Relaxed structures: P63/mmc TaS2(0001) on P-6m2 NbN(10-12)

7 cells of TaS2(0001) on 4 of NbN(10-12), with [1-100] along [1-210]; the film is strained by +2.5% and +0.8% in the plane and −1.3% along its normal. The learned potential PET-MAD placed the film on the substrate, for up to three pairs of terminations. DFT then relaxed up to 6 Å on each side of the interface, with the rest of the substrate held and the rest of the film rigid, and the same atoms of each slab alone.

The interface (40 N, 40 Nb, 28 S and 14 Ta atoms), relaxed in r2SCAN+rVV10:
122
Lattice="-5.8961 0 0 -2.9481 -11.7177 0 0 0 35.84" pbc="T T F"
N -5.895 -7.383 6.531
N -2.947 -7.383 6.531
N -5.895 -1.524 6.531
N -2.947 -1.524 6.531
Nb -7.366 -8.399 7.262
Nb -4.418 -8.399 7.262
Nb -4.418 -2.54 7.262
Nb -1.47 -2.54 7.262
N -7.369 -10.485 7.756
N -4.42 -10.485 7.756
N -4.42 -4.626 7.756
N -1.472 -4.626 7.756
Nb -5.892 -6.046 8.359
Nb -2.944 -6.046 8.359
Nb -5.892 -0.187 8.359
Nb -2.944 -0.187 8.359
N -5.893 -8.281 8.987
N -2.945 -8.281 8.987
N -5.893 -2.423 8.987
N -2.945 -2.423 8.987
Nb -7.368 -9.738 9.756
Nb -4.42 -9.738 9.756
Nb -4.42 -3.879 9.756
Nb -1.472 -3.879 9.756
N -7.369 -6.052 10.116
N -4.421 -6.052 10.116
N -4.421 -0.193 10.116
N -1.473 -0.193 10.116
Nb -5.895 -7.48 10.97
Nb -2.947 -7.48 10.97
Nb -5.895 -1.621 10.97
Nb -2.947 -1.621 10.97
N -5.896 -9.687 11.425
N -2.948 -9.687 11.425
N -5.896 -3.828 11.425
N -2.948 -3.828 11.425
Nb -7.37 -11.126 12.234
Nb -4.422 -11.126 12.234
Nb -4.422 -5.267 12.234
Nb -1.474 -5.267 12.234
N -7.37 -7.454 12.652
N -4.422 -7.454 12.652
N -4.422 -1.596 12.652
N -1.474 -1.596 12.652
Nb -5.894 -8.89 13.474
Nb -2.948 -8.89 13.474
Nb -5.896 -3.033 13.485
Nb -2.946 -3.036 13.487
N -5.894 -11.096 13.898
N -2.95 -11.096 13.897
N -5.895 -5.231 13.905
N -2.946 -5.231 13.909
Nb -7.369 -6.678 14.75
Nb -4.418 -6.677 14.753
Nb -4.418 -0.822 14.752
Nb -1.474 -0.828 14.76
N -7.368 -8.833 15.142
N -4.42 -8.835 15.135
N -4.419 -2.975 15.159
N -1.473 -2.98 15.169
Nb -5.886 -10.292 15.936
Nb -2.962 -10.293 15.937
Nb -5.9 -4.436 15.965
Nb -2.943 -4.44 15.977
N -5.904 -6.637 16.422
N -2.938 -6.643 16.423
N -5.909 -0.776 16.433
N -2.931 -0.764 16.441
Nb -7.353 -8.12 17.302
Nb -4.416 -8.074 17.32
Nb -4.409 -2.196 17.298
N -7.389 -10.283 17.447
Nb -1.466 -2.251 17.384
N -4.413 -10.212 17.5
N -4.428 -4.383 17.492
N -1.474 -4.417 17.546
Nb -8.8 -11.627 18.397
Nb -5.951 -11.502 18.425
Nb -5.88 -5.746 18.418
Nb -3.005 -5.817 18.457
S -4.298 -7.753 20.051
S -4.311 -1.168 20.09
S -7.221 -9.392 20.186
S -1.386 -2.728 20.198
S -4.337 -11.142 20.334
S -4.273 -4.484 20.302
S -7.275 -6.116 20.371
Ta -6.318 -11.142 21.789
Ta -3.288 -9.445 21.762
Ta -6.247 -7.801 21.819
Ta -3.352 -6.139 21.849
Ta -6.255 -4.414 21.822
Ta -3.325 -2.771 21.805
Ta -0.367 -1.098 21.797
S -4.329 -11.127 23.297
S -7.263 -9.475 23.309
S -4.304 -7.829 23.302
S -7.254 -6.12 23.34
S -1.381 -2.752 23.311
S -4.321 -1.099 23.296
S -4.304 -4.44 23.355
S -8.273 -11.146 26.271
S -5.325 -9.473 26.271
S -2.377 -7.798 26.271
S -5.325 -6.125 26.271
S -2.377 -4.451 26.271
S -5.325 -2.777 26.271
S -2.377 -1.103 26.271
Ta -6.314 -11.149 27.798
Ta -3.366 -9.475 27.798
Ta -6.314 -7.801 27.798
Ta -3.366 -6.128 27.798
Ta -6.314 -4.454 27.798
Ta -3.366 -2.78 27.798
Ta -0.418 -1.106 27.798
S -8.275 -11.148 29.342
S -5.327 -9.474 29.342
S -2.379 -7.8 29.342
S -5.327 -6.126 29.342
S -2.379 -4.452 29.342
S -5.327 -2.778 29.342
S -2.379 -1.104 29.342

The strained slab of P63/mmc TaS2(0001) alone (28 S and 14 Ta atoms), relaxed in r2SCAN+rVV10:
42
Lattice="-5.8961 0 0 -2.9481 -11.7177 0 0 0 22.4" pbc="T T F"
S -4.298 -11.139 6.635
S -7.246 -9.464 6.635
S -4.298 -7.79 6.635
S -7.245 -6.116 6.635
S -4.298 -4.443 6.635
S -1.35 -2.768 6.635
S -4.297 -1.094 6.635
Ta -6.26 -11.14 8.177
Ta -3.31 -9.466 8.177
Ta -6.259 -7.792 8.177
Ta -3.311 -6.118 8.177
Ta -6.258 -4.444 8.177
Ta -3.311 -2.77 8.177
Ta -0.362 -1.096 8.177
S -4.301 -11.138 9.711
S -7.249 -9.464 9.712
S -4.301 -7.79 9.711
S -7.249 -6.116 9.711
S -4.301 -4.443 9.711
S -1.354 -2.768 9.711
S -4.301 -1.094 9.712
S -8.267 -11.133 12.688
S -5.319 -9.459 12.688
S -2.371 -7.785 12.688
S -5.319 -6.111 12.688
S -2.371 -4.437 12.688
S -5.319 -2.763 12.688
S -2.371 -1.089 12.688
Ta -6.308 -11.136 14.215
Ta -3.36 -9.462 14.215
Ta -6.308 -7.788 14.215
Ta -3.36 -6.114 14.215
Ta -6.308 -4.44 14.215
Ta -3.36 -2.766 14.215
Ta -0.412 -1.092 14.215
S -8.269 -11.134 15.759
S -5.321 -9.46 15.759
S -2.373 -7.787 15.759
S -5.321 -6.113 15.759
S -2.373 -4.439 15.759
S -5.321 -2.765 15.759
S -2.373 -1.091 15.759

The interface (40 N, 40 Nb, 28 S and 14 Ta atoms), relaxed in r2SCAN+rVV10:
122
Lattice="-5.8961 0 0 -2.9481 -11.7177 0 0 0 35.84" pbc="T T F"
Nb -7.37 -8.529 6.639
Nb -4.422 -8.529 6.639
Nb -4.422 -2.671 6.639
Nb -1.474 -2.671 6.639
N -7.362 -10.515 7.101
N -4.414 -10.515 7.101
N -4.414 -4.656 7.101
N -1.466 -4.656 7.101
Nb -5.89 -6.065 7.746
Nb -2.942 -6.065 7.746
Nb -5.89 -0.206 7.746
Nb -2.942 -0.206 7.746
N -5.895 -8.267 8.276
N -2.947 -8.267 8.276
N -5.895 -2.408 8.276
N -2.947 -2.408 8.276
Nb -7.367 -9.719 9.096
Nb -4.419 -9.719 9.096
Nb -4.419 -3.86 9.096
Nb -1.471 -3.86 9.096
N -7.368 -6.061 9.487
N -4.42 -6.061 9.487
N -4.42 -0.202 9.487
N -1.472 -0.202 9.487
Nb -5.894 -7.484 10.32
Nb -2.946 -7.484 10.32
Nb -5.894 -1.625 10.32
Nb -2.946 -1.625 10.32
N -5.895 -9.685 10.77
N -2.947 -9.685 10.77
N -5.895 -3.826 10.77
N -2.947 -3.826 10.77
Nb -7.369 -11.134 11.59
Nb -4.42 -11.134 11.59
Nb -4.42 -5.276 11.59
Nb -1.472 -5.276 11.59
N -7.37 -7.454 12.008
N -4.422 -7.454 12.008
N -4.422 -1.596 12.008
N -1.474 -1.596 12.008
Nb -5.896 -8.9 12.843
Nb -2.948 -8.9 12.843
Nb -5.896 -3.042 12.843
Nb -2.948 -3.042 12.843
N -5.895 -11.084 13.253
N -2.946 -11.084 13.253
N -5.896 -5.226 13.253
N -2.946 -5.226 13.254
Nb -7.371 -6.676 14.097
Nb -4.42 -6.672 14.095
Nb -4.419 -0.816 14.091
Nb -1.473 -0.814 14.097
N -4.421 -8.851 14.501
N -7.369 -8.85 14.502
N -4.42 -2.993 14.496
N -1.475 -2.992 14.504
Nb -5.891 -10.306 15.344
Nb -2.95 -10.305 15.341
Nb -5.899 -4.446 15.337
Nb -2.946 -4.449 15.346
N -5.903 -6.569 15.733
N -2.948 -6.574 15.735
N -5.892 -0.716 15.728
N -2.951 -0.715 15.729
Nb -7.368 -8.046 16.685
Nb -4.415 -8.035 16.673
Nb -4.413 -2.192 16.667
Nb -1.469 -2.176 16.681
N -7.366 -10.319 16.898
N -4.421 -10.297 16.893
N -4.424 -4.444 16.876
N -1.477 -4.445 16.921
Nb -8.827 -11.672 17.86
Nb -5.913 -11.66 17.883
Nb -5.886 -5.789 17.854
Nb -2.976 -5.797 17.905
N -5.892 -7.807 17.981
N -2.935 -7.806 17.991
N -5.878 -1.952 17.988
N -2.946 -1.95 17.986
S -4.316 -11.008 20.031
S -7.266 -5.962 20.1
S -4.298 -4.353 20.055
S -4.322 -0.795 20.11
S -7.297 -9.278 20.185
S -1.396 -2.646 20.202
S -4.343 -7.573 20.267
Ta -6.298 -10.916 21.703
Ta -3.35 -9.283 21.716
Ta -3.357 -5.94 21.749
Ta -6.293 -4.253 21.687
Ta -3.348 -2.621 21.656
Ta -0.424 -0.968 21.673
Ta -6.293 -7.666 21.751
S -4.336 -10.999 23.169
S -7.274 -5.937 23.196
S -4.351 -4.251 23.199
S -1.419 -2.611 23.235
S -4.342 -0.925 23.153
S -7.314 -9.316 23.271
S -4.328 -7.622 23.282
S -8.297 -10.971 26.186
S -5.349 -9.297 26.186
S -2.401 -7.623 26.186
S -5.349 -5.949 26.186
S -2.401 -4.275 26.186
S -5.349 -2.601 26.186
S -2.401 -0.927 26.186
Ta -6.339 -10.974 27.713
Ta -3.39 -9.3 27.713
Ta -6.339 -7.626 27.713
Ta -3.39 -5.952 27.713
Ta -6.339 -4.278 27.713
Ta -3.39 -2.604 27.713
Ta -0.442 -0.93 27.713
S -8.299 -10.972 29.258
S -5.351 -9.298 29.258
S -2.403 -7.624 29.258
S -5.351 -5.95 29.258
S -2.403 -4.277 29.258
S -5.351 -2.603 29.258
S -2.403 -0.929 29.258
